Relaxed structures from a DFT study of interstitial H in amorphous In-Ga-Zn oxide (In:Ga:Zn = 2:1:2)

They can include metastable forms and reference structures, such as a clean host or a free molecule. Learned potentials proposed many of the starting structures, and made any amorphous part.

A periodic cell (Ga14HIn28O91Zn28, charge -1), relaxed in r2SCAN:
162
Lattice="12.7405 0 0 0 12.7405 0 0 0 12.7405" pbc="T T T"
O 6.007 7.246 0.152
Ga 8.066 11.702 0.223
Ga 3.207 1.508 0.307
O 2.195 12.63 0.341
In 1.65 4.865 0.642
O 1.29 9.586 0.59
O 11.877 11.948 0.612
In 11.095 5.379 0.762
O 3.039 3.302 0.946
O 12.612 3.682 0.86
Zn 4.25 7.769 0.917
O 9.852 7.172 0.964
Ga 8.321 2.494 1.127
O 0.347 6.518 1.078
O 10.109 1.835 1.244
O 7.804 0.493 1.257
O 3.381 6.047 1.307
In 7.839 6.283 1.332
O 9.33 10.826 1.339
In 4.833 4.393 1.399
H 6.107 9.646 1.395
O 9.053 4.372 1.59
O 6.486 2.728 1.804
In 5.796 0.697 1.875
In 0.167 10.695 1.998
O 3.686 1.172 2.214
In 9.66 8.886 2.22
In 10.121 12.726 2.181
O 6.398 5.359 2.482
O 7.844 7.998 2.516
O 11.762 8.973 2.519
O 4.311 8.195 2.841
O 11.346 5.23 2.896
Zn 12.697 7.124 2.904
O 5.171 11.73 2.901
In 12.63 3.54 2.985
Zn 3.227 12.219 2.996
O 1.735 4.538 3.119
In 6.223 9.112 3.189
O 1.892 10.84 3.28
O 11.638 11.803 3.328
O 0.955 1.804 3.442
Ga 9.738 4.117 3.359
In 3.107 6.167 3.425
In 2.842 2.67 3.487
O 4.558 3.812 3.469
Ga 6.537 3.76 3.487
Zn 2.853 9.161 3.619
O 8.25 2.989 3.768
O 1.666 7.635 3.8
O 8.962 12.735 3.944
O 10.961 2.723 3.972
Zn 12.578 0.472 4.11
O 9.586 9.162 4.393
Zn 11.52 9.264 4.549
Zn 8.872 10.974 4.628
O 9.374 5.439 4.691
O 6.914 10.501 4.67
O 12.059 7.308 4.773
O 6.113 1.321 4.951
In 5.431 12.045 5.027
O 3.355 12.598 4.987
O 6.466 7.853 5.055
In 8.25 1.413 5.227
O 6.421 4.175 5.327
O 3.647 5.994 5.372
Ga 10.959 6.045 5.441
In 1.903 11.161 5.547
Zn 0.987 7.858 5.691
O 3.162 9.445 5.653
O 0.174 9.842 5.736
O 2.881 2.751 5.765
In 8.458 7.882 5.785
Zn 11.155 2.849 5.866
O 0.337 12.66 5.863
Zn 8.255 4.478 6.006
In 5.639 6.089 5.978
In 4.995 2.637 6.145
O 11.88 4.687 6.215
O 9.941 11.28 6.334
Zn 6.084 9.327 6.411
O 9.272 2.84 6.493
Zn 2.854 4.742 6.573
O 10.171 7.168 6.701
In 1.654 1.325 6.824
O 7.61 6.11 6.95
O 5.484 11.069 6.914
O 7.714 0.161 7.032
In 11.859 11.166 7.079
O 12.467 2.346 7.19
Ga 3.263 8.501 7.242
O 4.715 4.442 7.345
O 7.897 9.374 7.285
O 1.8 7.422 7.385
O 5.002 7.709 7.358
Ga 8.452 11.185 7.39
O 2.224 11.961 7.547
O 4.759 1.083 7.792
Ga 12.699 4.256 7.821
O 6.96 2.851 8.064
O 1.747 4.587 8.071
Ga 6.552 1.007 8.226
In 4.092 11.478 8.304
Zn 8.911 2.891 8.428
In 11.117 7.705 8.412
O 11.901 9.542 8.474
Ga 5.738 4.059 8.798
O 12.262 6.034 8.816
Zn 8.268 6.11 8.768
O 3.441 9.529 8.775
O 12.167 12.287 8.78
O 1.742 1.518 8.938
Ga 5.29 7.311 9.137
In 11.739 1.497 9.158
O 8.706 11.107 9.191
O 9.67 1.375 9.334
In 1.646 6.317 9.345
Zn 1.345 12.322 9.271
O 12.237 3.521 9.506
O 9.152 4.506 9.505
O 6.333 5.715 9.486
O 9.303 7.613 9.495
Zn 3.603 1.472 9.64
Zn 8.076 9.273 9.572
O 3.701 6.782 9.892
O 6.938 0.528 9.965
O 4.886 3.008 10.011
O 6.256 8.573 10.023
Zn -0.001 9.825 10.133
Ga 8.739 12.717 10.083
O 3.928 12.247 10.225
Zn 11.391 5.034 10.36
Zn 3.16 8.6 10.461
Zn 1.096 2.881 10.575
O 1.229 8.128 10.55
O 1.12 11.239 10.837
Zn 3.557 4.039 11.175
O 1.78 4.855 11.16
Zn 5.547 12.54 11.194
O 12.434 1.505 11.26
O 2.732 2.161 11.34
Ga 8.824 4.227 11.329
Zn 6.248 5.963 11.477
O 11.469 6.529 11.605
In 9.701 7.715 11.618
O 11.38 9.283 11.596
Zn 6 2.626 11.669
O 8.378 9.294 11.688
O 9.344 12.251 11.732
O 10.549 4.019 11.891
O 8.199 5.886 11.898
O 7.878 2.828 12.025
O 5.24 4.447 12.122
O 4.002 9.219 12.142
In 6.304 9.183 12.105
Zn 0.426 12.721 12.134
In 2.645 10.803 12.239
Zn 10.636 10.893 12.266
O 6.442 11.27 12.282
In 0.191 8.019 12.391
O 5.059 1.149 12.585
Zn 11.376 2.373 12.627

A periodic cell (Ga14HIn28O91Zn28, charge -1), relaxed in HSE06:
162
Lattice="12.7405 0 0 0 12.7405 0 0 0 12.7405" pbc="T T T"
O 6.003 7.263 0.146
Ga 8.062 11.68 0.218
Ga 3.215 1.498 0.281
O 2.224 12.596 0.353
In 1.651 4.874 0.646
O 1.238 9.539 0.63
O 11.916 11.912 0.583
O 3.104 3.36 0.762
In 11.106 5.378 0.766
O 12.628 3.676 0.868
Zn 4.256 7.769 0.928
O 9.861 7.169 0.972
Ga 8.339 2.49 1.116
O 0.345 6.513 1.067
O 10.105 1.811 1.25
O 7.808 0.465 1.257
O 3.383 6.05 1.323
In 7.856 6.262 1.333
O 9.327 10.814 1.345
In 4.838 4.41 1.399
H 6.067 9.657 1.42
O 9.069 4.362 1.609
In 5.792 0.727 1.843
O 6.533 2.711 1.812
In 0.123 10.689 2.017
O 3.647 1.238 2.179
In 9.646 8.877 2.228
In 10.053 12.723 2.2
O 6.413 5.342 2.468
O 7.842 7.981 2.486
O 11.73 8.977 2.556
O 11.371 5.232 2.884
Zn 12.671 7.122 2.908
O 4.298 8.195 2.857
O 5.143 11.81 2.862
Zn 3.194 12.257 2.949
In 12.647 3.544 2.979
O 1.775 4.503 3.074
In 6.225 9.057 3.183
O 1.872 10.847 3.253
O 11.614 11.859 3.289
O 4.573 3.768 3.426
Ga 9.755 4.123 3.372
In 3.09 6.171 3.422
O 0.959 1.829 3.486
Ga 6.54 3.753 3.486
In 2.852 2.655 3.55
Zn 2.819 9.158 3.609
O 8.255 3.022 3.827
O 1.65 7.617 3.79
O 10.985 2.751 3.982
O 8.94 12.736 3.978
Zn 12.555 0.496 4.116
O 9.547 9.15 4.399
Zn 11.482 9.232 4.583
O 6.864 10.496 4.617
Zn 8.829 10.963 4.644
O 9.404 5.442 4.702
O 12.063 7.303 4.799
O 3.333 12.6 4.939
O 6.115 1.327 4.974
In 5.406 12.068 4.971
O 6.485 7.838 5.054
In 8.235 1.416 5.246
O 6.395 4.185 5.325
O 3.67 5.952 5.343
Ga 10.959 6.06 5.484
In 1.891 11.178 5.524
O 3.083 9.429 5.65
Zn 0.997 7.895 5.693
O 0.153 9.866 5.728
O 2.894 2.739 5.782
In 8.453 7.886 5.821
Zn 11.135 2.875 5.885
O 0.332 12.664 5.858
Zn 8.244 4.471 5.975
In 5.642 6.094 5.983
In 5.006 2.646 6.165
O 11.859 4.699 6.261
O 9.949 11.263 6.341
Zn 6.086 9.352 6.37
O 9.257 2.834 6.507
Zn 2.871 4.744 6.591
O 10.175 7.202 6.722
In 1.631 1.327 6.821
O 5.431 11.081 6.833
O 7.617 6.109 6.947
O 7.724 0.162 7.052
In 11.862 11.163 7.088
O 12.463 2.35 7.193
Ga 3.256 8.507 7.247
O 4.998 7.72 7.341
O 7.879 9.404 7.264
O 4.728 4.448 7.356
O 1.81 7.417 7.388
Ga 8.473 11.196 7.405
O 2.235 11.975 7.515
O 4.794 1.128 7.761
Ga 12.703 4.253 7.838
O 6.974 2.872 8.111
O 1.741 4.602 8.072
Ga 6.567 1.027 8.236
In 4.096 11.484 8.257
In 11.12 7.705 8.44
Zn 8.925 2.888 8.451
O 11.907 9.534 8.475
Ga 5.727 4.066 8.821
O 12.269 6.046 8.839
Zn 8.269 6.101 8.774
O 3.45 9.55 8.758
O 12.201 12.287 8.77
O 1.741 1.519 8.912
Ga 5.289 7.324 9.12
In 11.764 1.486 9.162
O 8.718 11.103 9.199
O 9.701 1.36 9.333
Zn 1.382 12.318 9.264
In 1.658 6.311 9.354
O 12.233 3.513 9.508
O 9.168 4.511 9.528
O 6.327 5.731 9.483
O 9.305 7.613 9.506
Zn 3.614 1.487 9.602
Zn 8.08 9.278 9.6
O 3.697 6.815 9.865
O 6.963 0.531 9.964
O 4.881 3.015 10.031
O 6.248 8.581 10.02
Zn 0.011 9.818 10.136
O 3.987 12.294 10.128
Ga 8.754 12.717 10.086
Zn 11.385 5.028 10.361
Zn 3.157 8.62 10.443
Zn 1.1 2.886 10.578
O 1.231 8.118 10.562
O 1.167 11.218 10.833
O 1.787 4.844 11.166
Zn 5.555 12.524 11.177
O 12.439 1.496 11.263
O 2.706 2.083 11.313
Zn 3.553 3.968 11.287
Ga 8.839 4.233 11.348
Zn 6.255 5.975 11.477
O 11.451 6.522 11.613
In 9.698 7.71 11.631
O 11.378 9.268 11.589
Zn 6.02 2.629 11.671
O 8.366 9.268 11.7
O 9.337 12.225 11.731
O 10.558 4.02 11.914
O 8.206 5.883 11.917
O 7.903 2.825 12.025
O 5.296 4.449 12.138
O 3.975 9.223 12.148
In 6.294 9.177 12.097
Zn 0.455 12.712 12.124
In 2.583 10.739 12.324
Zn 10.646 10.887 12.273
O 6.447 11.247 12.264
In 0.174 7.996 12.376
O 5.071 1.142 12.572
Zn 11.386 2.369 12.637

A periodic cell (Ga14HIn28O91Zn28, charge -1), relaxed in r2SCAN:
162
Lattice="12.7405 0 0 0 12.7405 0 0 0 12.7405" pbc="T T T"
O 5.091 1.147 0.003
O 6.025 7.229 0.087
Ga 8.069 11.73 0.35
Ga 3.252 1.407 0.396
O 2.201 12.568 0.411
O 1.321 9.577 0.539
O 11.895 11.971 0.64
In 1.661 4.799 0.678
In 11.055 5.397 0.74
O 12.605 3.672 0.823
Zn 4.275 7.703 0.927
O 0.371 6.481 1.03
O 9.755 7.221 1
Ga 8.345 2.541 1.143
O 3.039 3.188 1.091
O 10.141 1.874 1.25
O 7.798 0.555 1.305
O 3.439 5.961 1.344
In 7.748 6.435 1.306
In 4.862 4.28 1.407
O 9.414 10.883 1.356
O 9.055 4.474 1.588
O 6.503 2.828 1.802
In 0.231 10.654 1.973
O 7.61 8.469 2.112
In 10.316 0.007 2.15
In 5.892 0.737 2.175
In 9.64 8.952 2.215
O 3.762 1.016 2.31
O 6.343 5.456 2.474
O 11.775 8.927 2.462
O 4.445 8.4 2.734
O 11.395 5.272 2.848
In 12.583 3.468 2.926
Zn 12.69 7.063 2.869
O 5.273 11.416 2.937
Zn 3.342 12.025 3.019
O 1.688 4.465 3.084
O 0.881 1.68 3.2
In 6.201 9.396 3.305
O 1.895 10.786 3.32
In 2.768 2.555 3.407
Ga 6.637 3.861 3.435
Ga 9.78 4.239 3.35
In 3.056 6.034 3.418
O 11.726 11.688 3.357
Zn 2.876 9.121 3.52
O 4.576 3.681 3.607
O 8.317 3.069 3.691
O 1.714 7.587 3.659
O 9.226 0.04 3.924
O 10.948 2.834 4.014
Zn 0.004 0.326 4.117
O 6.248 1.159 4.293
O 9.632 9.167 4.367
Zn 11.602 9.248 4.487
Zn 9.049 11.044 4.644
O 9.439 5.54 4.701
O 12.175 7.299 4.772
O 7.109 10.613 4.813
In 8.262 1.437 5.037
O 6.565 7.955 5.043
O 3.467 12.466 4.977
In 5.543 12.058 5.104
O 6.535 4.316 5.247
O 3.741 6.069 5.293
Ga 11.03 6.104 5.489
O 2.711 2.666 5.608
Zn 1.122 7.936 5.614
In 4.851 2.889 5.729
O 2.941 9.243 5.654
In 1.998 11.135 5.658
O 0.163 9.858 5.768
Zn 11.119 2.869 5.906
In 5.733 6.178 5.918
In 8.533 7.977 5.855
O 0.431 12.637 5.908
Zn 8.337 4.541 6.016
O 11.822 4.702 6.319
O 9.874 11.401 6.441
O 9.205 2.825 6.47
Zn 6.114 9.304 6.5
O 7.42 0.211 6.738
O 10.283 7.302 6.69
Zn 2.862 5.271 6.79
In 1.651 1.371 6.872
O 7.694 6.185 6.95
O 5.287 10.935 6.905
In 11.826 11.16 7.079
O 12.434 2.333 7.228
O 4.739 4.649 7.265
O 1.929 7.173 7.322
O 5.027 7.707 7.35
Ga 3.272 8.435 7.274
O 7.925 9.442 7.346
Ga 8.274 11.339 7.342
Ga 6.06 1.37 7.449
O 2.378 11.971 7.636
Ga 12.725 4.22 7.858
O 1.778 4.524 8.134
O 6.945 2.836 8.281
Zn 8.858 2.869 8.427
In 11.164 7.705 8.466
O 11.907 9.562 8.511
In 4.167 11.318 8.587
Ga 5.684 4.106 8.72
O 12.164 12.317 8.747
O 5.059 0.52 8.759
Zn 8.291 6.106 8.791
O 3.329 9.41 8.821
O 12.287 6.024 8.866
O 1.798 1.509 8.985
Ga 5.29 7.262 9.128
In 11.684 1.497 9.196
O 8.296 11.322 9.164
Zn 1.327 12.299 9.244
O 9.612 1.378 9.38
O 9.214 4.512 9.497
O 6.361 5.72 9.48
In 1.633 6.236 9.458
O 9.315 7.636 9.468
Zn 8.07 9.324 9.465
O 12.263 3.502 9.551
Zn 3.627 1.483 9.723
H 6.254 0.595 9.768
O 4.788 3.106 9.943
O 3.72 6.693 9.907
O 6.193 8.644 9.89
Ga 8.615 0.069 10.183
Zn 12.733 9.845 10.171
Zn 11.334 5.021 10.343
Zn 3.172 8.496 10.539
O 6.849 0.654 10.579
Zn 1.127 2.812 10.608
O 1.223 8.076 10.571
O 3.987 11.632 10.692
O 1.079 11.266 10.842
Zn 3.575 4.036 11.161
O 1.797 4.792 11.219
O 12.439 1.472 11.267
Ga 8.822 4.244 11.322
O 2.779 2.086 11.414
Zn 6.248 5.85 11.476
O 8.346 9.314 11.537
Zn 6.037 2.488 11.588
O 11.407 6.545 11.617
In 9.662 7.74 11.603
O 11.365 9.297 11.622
Zn 5.463 12.328 11.658
O 9.285 12.214 11.763
O 10.544 4.02 11.886
O 8.203 5.915 11.864
In 6.292 9.118 11.95
O 7.892 2.873 12.056
O 5.253 4.352 12.133
O 4.035 9.073 12.199
In 2.699 10.775 12.17
Zn 0.481 12.725 12.172
Zn 10.643 10.922 12.282
In 0.172 8.015 12.405
Zn 11.383 2.382 12.6
O 6.421 11.045 12.735

A periodic cell (Ga14HIn28O91Zn28, charge -1), relaxed in HSE06:
162
Lattice="12.7405 0 0 0 12.7405 0 0 0 12.7405" pbc="T T T"
O 5.091 1.143 -0.001
O 6.027 7.246 0.087
Ga 3.257 1.406 0.388
Ga 8.061 11.722 0.354
O 2.213 12.567 0.386
O 1.299 9.589 0.514
O 11.894 11.948 0.629
In 1.664 4.802 0.681
In 11.052 5.397 0.745
O 12.609 3.68 0.829
Zn 4.28 7.707 0.94
O 0.387 6.485 1.021
O 9.739 7.219 1.007
Ga 8.349 2.527 1.136
O 3.045 3.195 1.073
O 10.132 1.839 1.243
O 7.783 0.541 1.305
In 7.741 6.443 1.306
In 4.86 4.271 1.421
O 3.444 5.957 1.372
O 9.403 10.87 1.363
O 9.067 4.451 1.599
O 6.521 2.815 1.814
In 0.225 10.641 1.966
O 7.617 8.454 2.142
In 10.312 12.727 2.146
In 5.89 0.738 2.182
In 9.635 8.944 2.224
O 3.761 1.017 2.3
O 6.354 5.437 2.452
O 11.765 8.927 2.47
O 4.453 8.445 2.727
O 11.407 5.28 2.831
In 12.59 3.475 2.92
Zn 12.684 7.061 2.869
O 5.289 11.423 2.918
Zn 3.353 12.011 3.001
O 1.696 4.446 3.085
O 0.884 1.697 3.201
In 6.208 9.4 3.303
O 1.89 10.78 3.297
O 11.739 11.706 3.326
In 2.771 2.539 3.409
Ga 6.64 3.858 3.436
Ga 9.789 4.243 3.354
In 3.031 6.016 3.428
Zn 2.869 9.113 3.529
O 4.581 3.65 3.6
O 8.317 3.095 3.745
O 1.715 7.574 3.661
O 9.248 0.046 3.932
O 10.969 2.868 4.02
Zn 0.019 0.326 4.108
O 6.272 1.125 4.286
O 9.623 9.166 4.367
Zn 11.593 9.229 4.496
O 9.459 5.541 4.703
Zn 9.039 11.049 4.653
O 12.181 7.294 4.786
O 7.098 10.612 4.804
In 8.262 1.428 5.033
O 3.474 12.429 4.954
O 6.572 7.96 5.053
In 5.537 12.05 5.086
O 6.509 4.341 5.238
O 3.759 6.048 5.276
Ga 11.027 6.117 5.508
O 2.72 2.624 5.6
Zn 1.124 7.952 5.618
In 4.841 2.913 5.741
O 2.916 9.249 5.662
In 1.997 11.143 5.654
O 0.152 9.879 5.767
Zn 11.102 2.897 5.92
In 5.737 6.193 5.917
In 8.527 7.989 5.865
O 0.444 12.644 5.901
Zn 8.324 4.533 5.983
O 11.799 4.722 6.36
O 9.882 11.389 6.447
O 9.194 2.818 6.474
Zn 6.119 9.319 6.503
O 7.439 0.216 6.746
O 10.282 7.332 6.689
Zn 2.877 5.326 6.823
In 1.632 1.378 6.871
O 7.699 6.187 6.944
O 5.274 10.947 6.892
In 11.825 11.158 7.082
O 12.434 2.346 7.233
O 4.74 4.663 7.272
O 1.94 7.183 7.322
O 5.019 7.714 7.344
Ga 3.27 8.451 7.28
O 7.925 9.455 7.342
Ga 6.067 1.372 7.435
Ga 8.288 11.348 7.351
O 2.381 11.974 7.625
Ga 12.726 4.224 7.871
O 1.768 4.551 8.143
O 6.936 2.842 8.27
Zn 8.846 2.856 8.433
In 11.156 7.711 8.467
O 11.905 9.559 8.51
In 4.164 11.336 8.572
O 5.067 0.526 8.747
Ga 5.684 4.11 8.72
O 12.167 12.342 8.718
Zn 8.288 6.096 8.79
O 3.34 9.427 8.816
O 12.283 6.045 8.889
O 1.807 1.514 8.969
Ga 5.285 7.261 9.116
In 11.681 1.503 9.201
O 8.318 11.319 9.165
Zn 1.322 12.305 9.227
O 9.618 1.371 9.389
O 9.202 4.504 9.513
O 6.351 5.725 9.483
In 1.627 6.231 9.479
O 9.323 7.624 9.473
Zn 8.072 9.32 9.47
O 12.259 3.503 9.553
Zn 3.636 1.507 9.699
H 6.262 0.6 9.763
O 3.71 6.705 9.884
O 6.188 8.634 9.885
O 4.801 3.118 9.952
Ga 8.618 0.063 10.188
Zn 12.736 9.825 10.175
Zn 11.327 5.024 10.348
Zn 3.172 8.499 10.526
O 6.854 0.646 10.569
Zn 1.128 2.805 10.609
O 1.222 8.065 10.579
O 3.989 11.623 10.679
O 1.081 11.263 10.822
Zn 3.579 4.014 11.192
O 1.806 4.794 11.232
O 12.438 1.469 11.265
Ga 8.824 4.245 11.336
O 2.786 2.085 11.405
Zn 6.244 5.85 11.486
O 8.335 9.279 11.535
Zn 6.04 2.488 11.602
O 11.393 6.54 11.641
In 9.658 7.729 11.609
O 11.363 9.28 11.622
Zn 5.461 12.326 11.648
O 9.271 12.191 11.763
O 10.543 4.024 11.899
O 8.197 5.906 11.883
In 6.279 9.115 11.93
O 7.896 2.872 12.06
O 5.256 4.354 12.156
O 4.021 9.079 12.193
In 2.692 10.779 12.152
Zn 0.476 12.708 12.165
Zn 10.633 10.904 12.288
In 0.171 8.01 12.403
Zn 11.386 2.387 12.608
O 6.428 11.03 12.705
